Relaxed structures from a DFT study of Hf on Si's site next to Mg on Si's site in Si3N4 (P63/m)

They can include metastable forms, forms that only their symmetry keeps from distorting, and reference structures, such as a clean host or a free molecule. Many lattices were held, and may come from another functional. Learned potentials proposed many of the starting structures, and made any amorphous part.

A supercell with the defect (1 Hf, 1 Mg, 48 N and 34 Si atoms), relaxed in r2SCAN:
84
Lattice="3.8027 -6.5865 -5.8122 3.8027 6.5865 -5.8122 7.6055 0 5.8122" pbc="T T T"
N 9.945 -0.031 -9.673
N 6.582 2.173 -9.458
Si 5.377 -1.531 -8.015
Hf 10.107 -1.122 -8.022
N 5.286 0.198 -7.991
Si 7.378 2.697 -7.997
N 6.146 -2.015 -6.555
N 10.002 0.049 -6.568
Si 7.728 -2.725 -6.506
Si 5.249 1.131 -6.53
Si 9.805 1.68 -6.542
N 6.613 2.205 -6.505
Si 13.133 -1.485 -5.167
N 5.156 -4.527 -5.144
Si 3.562 -3.899 -5.111
N 8.51 -2.275 -5.107
N 3.778 -2.194 -5.073
Si 5.383 -1.539 -5.08
Mg 10.068 -1.143 -5.065
N 5.276 0.199 -5.072
N 12.799 0.202 -5.104
N 4.882 4.34 -5.057
Si 6.186 5.478 -5.136
N 9.002 2.088 -5.038
Si 7.407 2.707 -5.033
N 7.579 4.442 -4.9
Si 5.99 -4.945 -3.68
N 13.787 -2.014 -3.686
N 3.804 2.147 -3.67
N 11.438 2.216 -3.653
N 7.601 -4.361 -3.579
Si 7.804 -2.64 -3.649
N 6.191 -1.985 -3.613
N 2.407 -0.227 -3.624
Si 5.2 1.142 -3.619
Si 12.782 1.146 -3.63
Si 9.864 1.51 -3.625
N 6.618 2.2 -3.56
Si 3.978 3.854 -3.645
N 10.048 4.623 -3.595
N 10.131 -0.109 -3.471
N 11.391 -2.207 -2.289
N 5.176 -4.487 -2.213
Si 11.194 -3.916 -2.211
N 8.6 -2.109 -2.181
Si 5.379 -1.534 -2.168
Si 2.424 -1.164 -2.2
Si 10.027 -1.12 -2.179
N 5.19 0.183 -2.186
N 4.664 4.31 -2.172
N 3.788 -2.183 -2.122
N 9.054 1.937 -2.149
Si 7.471 2.493 -2.09
Si 9.391 5.102 -2.101
N 7.877 4.205 -1.503
N 10.367 -4.418 -0.764
N 2.329 -0.22 -0.782
Si 8.922 -5.393 -0.732
N 7.615 -4.293 -0.719
Si 7.816 -2.597 -0.732
N 6.201 -1.948 -0.692
N 10.06 -0.236 -0.688
Si 5.123 1.105 -0.728
Si 2.168 1.506 -0.746
Si 9.898 1.464 -0.723
N 6.593 2.009 -0.723
N 3.758 2.129 -0.74
N 11.465 2.168 -0.734
Si 11.75 3.862 -0.73
N 10.301 4.772 -0.72
N 7.833 4.224 0.076
N 8.604 -2.123 0.731
Si 10.027 -1.156 0.743
N 5.182 0.201 0.745
N 9.022 1.876 0.721
Si 7.446 2.527 0.658
Si 5.389 -1.505 0.771
N 6.602 2.181 2.129
Si 7.848 -2.686 2.17
Si 5.145 1.186 2.159
Si 9.829 1.476 2.183
N 8.688 -2.238 3.603
N 5.135 0.187 3.618
N 8.963 1.954 3.6

A supercell with the defect (1 Hf, 1 Mg, 48 N and 34 Si atoms), relaxed in HSE06:
84
Lattice="3.8027 -6.5865 -5.8122 3.8027 6.5865 -5.8122 7.6055 0 5.8122" pbc="T T T"
N 9.95 -0.033 -9.67
N 6.579 2.173 -9.458
Si 5.376 -1.532 -8.017
Hf 10.104 -1.121 -8.021
N 5.284 0.197 -7.991
Si 7.376 2.698 -7.998
N 6.145 -2.015 -6.556
N 10.005 0.051 -6.575
Si 7.726 -2.727 -6.506
Si 5.247 1.129 -6.529
Si 9.806 1.683 -6.542
N 6.612 2.204 -6.505
Si 13.132 -1.488 -5.171
N 5.155 -4.529 -5.141
Si 3.56 -3.899 -5.111
N 8.507 -2.273 -5.108
N 3.778 -2.195 -5.072
Si 5.382 -1.541 -5.081
Mg 10.068 -1.139 -5.064
N 5.273 0.198 -5.07
N 12.799 0.2 -5.103
N 4.882 4.343 -5.056
Si 6.19 5.478 -5.136
N 9 2.086 -5.038
Si 7.406 2.706 -5.033
N 7.58 4.44 -4.899
Si 5.991 -4.944 -3.678
N 13.786 -2.015 -3.688
N 3.804 2.148 -3.67
N 11.438 2.217 -3.653
N 7.602 -4.362 -3.577
Si 7.805 -2.642 -3.649
N 6.192 -1.987 -3.614
N 2.406 -0.225 -3.625
Si 5.199 1.141 -3.618
Si 12.779 1.145 -3.63
Si 9.863 1.514 -3.623
N 6.618 2.2 -3.559
Si 3.977 3.855 -3.646
N 10.047 4.621 -3.595
N 10.134 -0.105 -3.468
N 11.39 -2.207 -2.292
N 5.175 -4.486 -2.213
Si 11.192 -3.915 -2.212
N 8.602 -2.111 -2.182
Si 5.379 -1.537 -2.168
Si 2.426 -1.162 -2.2
Si 10.028 -1.119 -2.178
N 5.191 0.181 -2.184
N 4.662 4.315 -2.173
N 3.789 -2.184 -2.12
N 9.053 1.941 -2.148
Si 7.469 2.496 -2.088
Si 9.39 5.099 -2.101
N 7.874 4.207 -1.489
N 10.366 -4.417 -0.764
N 2.335 -0.219 -0.781
Si 8.921 -5.395 -0.732
N 7.616 -4.292 -0.718
Si 7.819 -2.597 -0.732
N 6.203 -1.949 -0.693
N 10.058 -0.236 -0.688
Si 5.121 1.103 -0.727
Si 2.167 1.507 -0.745
Si 9.898 1.465 -0.723
N 6.59 2.012 -0.723
N 3.757 2.128 -0.74
N 11.467 2.168 -0.733
Si 11.753 3.861 -0.729
N 10.303 4.769 -0.721
N 7.838 4.221 0.056
N 8.605 -2.124 0.731
Si 10.027 -1.156 0.743
N 5.184 0.199 0.746
N 9.022 1.877 0.72
Si 7.446 2.53 0.655
Si 5.389 -1.508 0.77
N 6.601 2.184 2.127
Si 7.849 -2.685 2.171
Si 5.146 1.185 2.159
Si 9.828 1.478 2.184
N 8.69 -2.236 3.604
N 5.14 0.186 3.618
N 8.962 1.954 3.602

A supercell with the defect (1 Hf, 1 Mg, 48 N and 34 Si atoms), relaxed in PBEsol:
84
Lattice="3.8027 -6.5865 -5.8122 3.8027 6.5865 -5.8122 7.6055 0 5.8122" pbc="T T T"
N 9.941 -0.011 -9.673
N 6.562 2.165 -9.459
Si 5.386 -1.547 -8.015
Hf 10.138 -1.106 -8.031
N 5.286 0.183 -7.989
Si 7.352 2.699 -7.999
N 6.162 -2.027 -6.555
N 10.008 0.062 -6.575
Si 7.756 -2.721 -6.507
Si 5.237 1.116 -6.529
Si 9.793 1.701 -6.544
N 6.593 2.206 -6.504
Si 13.135 -1.505 -5.165
N 5.147 -4.508 -5.144
Si 3.54 -3.902 -5.112
N 8.543 -2.273 -5.105
N 3.777 -2.196 -5.073
Si 5.389 -1.559 -5.081
Mg 10.097 -1.13 -5.068
N 5.273 0.183 -5.071
N 12.785 0.183 -5.103
N 4.899 4.34 -5.058
Si 6.193 5.494 -5.136
N 8.988 2.102 -5.04
Si 7.383 2.712 -5.032
N 7.575 4.446 -4.879
Si 5.981 -4.921 -3.677
N 13.799 -2.027 -3.682
N 3.807 2.15 -3.672
N 11.434 2.219 -3.659
N 7.601 -4.359 -3.571
Si 7.825 -2.64 -3.648
N 6.203 -2.001 -3.615
N 2.415 -0.21 -3.625
Si 5.191 1.128 -3.619
Si 12.762 1.129 -3.63
Si 9.855 1.526 -3.63
N 6.602 2.195 -3.56
Si 4.001 3.856 -3.645
N 10.056 4.611 -3.595
N 10.156 -0.094 -3.474
N 11.392 -2.209 -2.296
N 5.161 -4.469 -2.213
Si 11.177 -3.918 -2.209
N 8.614 -2.102 -2.181
Si 5.385 -1.554 -2.167
Si 2.433 -1.148 -2.2
Si 10.04 -1.109 -2.179
N 5.185 0.166 -2.186
N 9.043 1.948 -2.154
N 4.697 4.321 -2.173
N 3.786 -2.183 -2.113
Si 7.452 2.502 -2.091
Si 9.387 5.079 -2.1
N 7.873 4.202 -1.48
N 10.349 -4.431 -0.765
N 2.332 -0.202 -0.782
Si 8.901 -5.414 -0.733
N 7.612 -4.291 -0.718
Si 7.831 -2.596 -0.732
N 6.207 -1.962 -0.691
N 10.07 -0.224 -0.689
Si 5.113 1.091 -0.729
Si 2.164 1.526 -0.745
Si 9.889 1.478 -0.726
N 6.58 2.004 -0.721
N 3.762 2.135 -0.741
N 11.463 2.167 -0.737
Si 11.768 3.857 -0.731
N 10.313 4.767 -0.718
N 7.832 4.219 0.06
N 8.615 -2.114 0.73
Si 10.037 -1.141 0.744
N 5.175 0.185 0.744
N 9.012 1.885 0.72
Si 7.428 2.533 0.662
Si 5.392 -1.522 0.773
N 6.587 2.171 2.133
Si 7.862 -2.685 2.169
Si 5.132 1.171 2.159
Si 9.825 1.495 2.184
N 8.705 -2.237 3.601
N 5.11 0.164 3.614
N 8.956 1.967 3.601

A supercell with the defect (1 Hf, 1 Mg, 48 N and 34 Si atoms), relaxed in RPBE:
84
Lattice="3.8027 -6.5865 -5.8122 3.8027 6.5865 -5.8122 7.6055 0 5.8122" pbc="T T T"
N 9.919 -0.011 -9.677
N 6.568 2.161 -9.46
Si 5.386 -1.545 -8.016
Hf 10.135 -1.103 -8.03
N 5.294 0.186 -7.99
Si 7.356 2.698 -7.999
N 6.161 -2.023 -6.555
N 9.983 0.059 -6.564
Si 7.753 -2.721 -6.505
Si 5.24 1.118 -6.529
Si 9.79 1.697 -6.542
N 6.599 2.203 -6.503
Si 13.143 -1.499 -5.165
N 5.148 -4.506 -5.147
Si 3.542 -3.902 -5.113
N 8.542 -2.269 -5.106
N 3.777 -2.196 -5.074
Si 5.389 -1.555 -5.082
Mg 10.102 -1.137 -5.063
N 5.28 0.185 -5.071
N 12.784 0.186 -5.103
N 4.899 4.335 -5.056
Si 6.188 5.493 -5.137
N 8.988 2.104 -5.037
Si 7.386 2.713 -5.03
N 7.574 4.449 -4.876
Si 5.979 -4.921 -3.68
Si 7.822 -2.637 -3.65
N 13.803 -2.023 -3.682
N 3.806 2.147 -3.672
N 11.434 2.219 -3.658
N 7.599 -4.358 -3.573
N 6.203 -1.994 -3.615
N 2.41 -0.215 -3.625
Si 5.194 1.128 -3.619
Si 12.765 1.131 -3.629
Si 9.855 1.522 -3.631
N 6.605 2.194 -3.559
Si 4 3.854 -3.643
N 10.059 4.62 -3.594
N 10.152 -0.098 -3.475
N 11.392 -2.21 -2.301
N 5.163 -4.471 -2.213
Si 11.179 -3.919 -2.21
N 8.609 -2.098 -2.182
Si 5.385 -1.551 -2.168
Si 2.43 -1.151 -2.2
Si 10.037 -1.111 -2.18
N 5.188 0.168 -2.186
N 9.044 1.939 -2.154
N 4.694 4.317 -2.172
N 3.786 -2.183 -2.112
Si 7.456 2.496 -2.09
Si 9.394 5.087 -2.099
N 7.883 4.197 -1.49
N 10.353 -4.433 -0.766
N 2.322 -0.205 -0.784
Si 8.903 -5.41 -0.732
N 7.61 -4.291 -0.718
Si 7.827 -2.594 -0.733
N 6.207 -1.955 -0.69
N 10.07 -0.228 -0.69
Si 5.114 1.092 -0.729
Si 2.163 1.523 -0.746
Si 9.889 1.472 -0.726
N 6.583 1.999 -0.721
N 3.761 2.133 -0.741
N 11.462 2.167 -0.737
Si 11.768 3.858 -0.73
N 10.326 4.789 -0.718
N 7.839 4.218 0.074
N 8.61 -2.112 0.729
Si 10.034 -1.144 0.743
N 5.176 0.188 0.745
N 9.011 1.876 0.72
Si 7.431 2.527 0.662
Si 5.392 -1.519 0.774
N 6.589 2.169 2.133
Si 7.86 -2.684 2.169
Si 5.133 1.174 2.158
Si 9.824 1.489 2.184
N 8.704 -2.24 3.6
N 5.108 0.168 3.614
N 8.955 1.962 3.6
